Relaxed structures from a DFT study of anatase TiO2 with 2 Sc for Ti and 2 interstitial Li in 8 formula units; lowest arrangement found, stress-free

They can include metastable forms, forms that only their symmetry keeps from distorting, and reference structures, such as a clean host or a free molecule. Many lattices were held, and may come from another functional. Learned potentials proposed many of the starting structures, and made any amorphous part.

A crystal, started in the anatase structure (2 Li, 16 O, 2 Sc and 6 Ti atoms), loosely relaxed in PBEsol with the lattice free:
26
Lattice="3.9275 3.9054 -0.0146 3.8911 -3.869 0.0159 -0.0018 0.0381 -9.4724" pbc="T T T"
Ti 3.92 3.93 -9.418
O 3.72 -1.942 -9.071
O 4.045 2.059 -9.146
O 3.87 -3.775 -7.488
O 3.904 -0.038 -7.419
Ti 3.846 -1.853 -7.058
Sc 3.896 1.997 -7.059
O 1.989 -1.915 -6.555
O 5.754 -1.929 -6.599
O 3.877 -1.818 -4.953
O 3.903 1.887 -4.933
Ti 5.73 -1.929 -4.729
Ti 5.761 1.975 -4.671
O 5.829 0.032 -4.358
O 1.938 0.02 -4.343
Li 3.885 0.032 -4.301
O 5.825 -1.893 -2.719
O 5.88 1.963 -2.675
Ti 6.058 0.021 -2.385
Ti 2.019 0.106 -2.35
O 3.849 0.039 -2.174
O 3.937 3.901 -2.08
O 5.926 0.044 -0.46
O 1.88 0.012 -0.428
Li 5.85 1.979 -0.357
Sc 3.918 -0.001 -0.019

A crystal, started in the anatase structure (2 Li, 16 O, 2 Sc and 6 Ti atoms), loosely relaxed in PBEsol with the lattice free:
26
Lattice="3.8991 3.9243 0.0203 3.8651 -3.8903 0.0036 -0.0301 -0.021 -9.4988" pbc="T T T"
Sc 3.83 -0.01 -9.403
Ti 7.673 0.029 -9.424
O 3.838 -2.012 -8.967
O 3.871 2.018 -9.001
O 7.73 0.016 -7.374
O 3.852 0.046 -7.257
Ti 3.852 -2.103 -7.099
Ti 3.877 1.898 -7.147
O 1.914 -1.941 -6.717
O 5.772 -1.941 -6.708
Li 3.856 0.035 -5.146
O 3.859 1.978 -5.08
O 3.838 -1.912 -5.029
Ti 1.858 -1.795 -4.789
Ti 5.811 -1.813 -4.785
O 1.996 0.022 -4.495
O 5.701 0.022 -4.484
O 1.916 -1.861 -2.831
O 1.902 1.89 -2.833
Li 3.847 -1.935 -2.648
Ti 1.927 0.015 -2.294
Sc 5.808 0.03 -2.346
O 3.894 -3.735 -1.98
O 3.799 -0.112 -2.014
O 1.859 0.008 -0.401
O 5.892 0.02 -0.292

A crystal, started in the anatase structure (LiScTi3O8), loosely relaxed in PBEsol with the lattice free:
{"group": "P2_1", "cell": {"a": 5.475, "b": 9.422, "c": 5.557, "beta": 90.87}, "sites": [["Li", "2a", 0.4996, 0.0399, 0.7509], ["O", "2a", 0.0007, 0.7864, 0.7479], ["O", "2a", 0.0058, 0.2127, 0.7496], ["O", "2a", 0.2429, 0.5421, 0.4863], ["O", "2a", 0.2473, 0.0413, 0.9914], ["O", "2a", 0.2546, 0.4567, 0.0232], ["O", "2a", 0.2578, 0.9573, 0.5214], ["O", "2a", 0.4909, 0.7703, 0.249], ["O", "2a", 0.4974, 0.2164, 0.2528], ["Sc", "2a", 0.4928, 0.4926, 0.7491], ["Ti", "2a", 0.0044, 0.9982, 0.7509], ["Ti", "2a", 0.2421, 0.7509, 0.4802], ["Ti", "2a", 0.2488, 0.2492, 0.0323]]}

A crystal, started in the anatase structure (LiScTi3O8), loosely relaxed in PBEsol with the lattice free:
{"group": "P2_1", "cell": {"a": 5.477, "b": 5.567, "c": 9.405, "beta": 90.05}, "sites": [["Li", "2a", 0.0007, 0.0101, 0.7861], ["O", "2a", 0.0039, 0.5063, 0.5308], ["O", "2a", 0.0087, 0.5101, 0.9777], ["O", "2a", 0.2403, 0.7804, 0.7083], ["O", "2a", 0.244, 0.7356, 0.291], ["O", "2a", 0.2548, 0.2507, 0.7916], ["O", "2a", 0.2585, 0.2724, 0.2064], ["O", "2a", 0.4931, 0.01, 0.9632], ["O", "2a", 0.4997, 0.0095, 0.5365], ["Sc", "2a", 0.0075, 0.0099, 0.2471], ["Ti", "2a", 0.245, 0.7335, 0.5007], ["Ti", "2a", 0.2635, 0.2875, 0.9988], ["Ti", "2a", 0.4957, 0.01, 0.7448]]}

A crystal, started in the anatase structure (LiScTi3O8), relaxed in PBEsol with the lattice free:
{"group": "P-1", "cell": {"a": 5.503, "b": 5.509, "c": 9.503, "alpha": 90.39, "beta": 90.36, "gamma": 90.45}, "sites": [["Li", "2i", 0.1307, 0.6277, 0.0943], ["O", "2i", 0.1154, 0.6127, 0.8576], ["O", "2i", 0.119, 0.1275, 0.9131], ["O", "2i", 0.1342, 0.6338, 0.4084], ["O", "2i", 0.1382, 0.119, 0.3236], ["O", "2i", 0.3692, 0.8674, 0.149], ["O", "2i", 0.3747, 0.3782, 0.0871], ["O", "2i", 0.3801, 0.8833, 0.5816], ["O", "2i", 0.3813, 0.364, 0.6757], ["Sc", "2i", 0.1257, 0.6284, 0.6264], ["Ti", "2i", 0.1459, 0.1198, 0.1283], ["Ti", "2i", 0.3662, 0.3701, 0.8701], ["Ti", "2i", 0.3703, 0.8703, 0.3815]]}

A crystal, started in the anatase structure (LiScTi3O8), relaxed in r2SCAN+rVV10 with the lattice free:
{"group": "P-1", "cell": {"a": 5.508, "b": 5.51, "c": 9.493, "alpha": 90.42, "beta": 90.39, "gamma": 90.4}, "sites": [["Li", "2i", 0.1298, 0.6286, 0.0929], ["O", "2i", 0.1142, 0.6128, 0.8588], ["O", "2i", 0.1199, 0.1268, 0.9126], ["O", "2i", 0.134, 0.6341, 0.4078], ["O", "2i", 0.1378, 0.1191, 0.324], ["O", "2i", 0.368, 0.8673, 0.1486], ["O", "2i", 0.374, 0.3791, 0.0875], ["O", "2i", 0.3811, 0.8825, 0.5821], ["O", "2i", 0.3812, 0.3633, 0.6757], ["Sc", "2i", 0.1263, 0.6276, 0.6266], ["Ti", "2i", 0.1416, 0.1236, 0.1288], ["Ti", "2i", 0.3702, 0.8702, 0.3816], ["Ti", "2i", 0.3703, 0.3655, 0.8704]]}

A crystal, started in the anatase structure (LiScTi3O8), relaxed in LDA with the lattice free:
{"group": "C2/m", "cell": {"a": 7.691, "b": 7.745, "c": 9.403, "beta": 90.57}, "sites": [["Li", "4i", 0.1291, 0, 0.0935], ["O", "4i", 0.1139, 0, 0.8588], ["O", "4i", 0.1181, 0.5, 0.4175], ["O", "4i", 0.1325, 0.5, 0.8505], ["O", "4i", 0.1337, 0, 0.408], ["O", "8j", 0.1219, 0.2586, 0.6752], ["O", "8j", 0.1267, 0.247, 0.0875], ["Sc", "4i", 0.127, 0, 0.6262], ["Ti", "4i", 0.1291, 0.5, 0.6192], ["Ti", "8j", 0.1186, 0.2551, 0.8708]]}
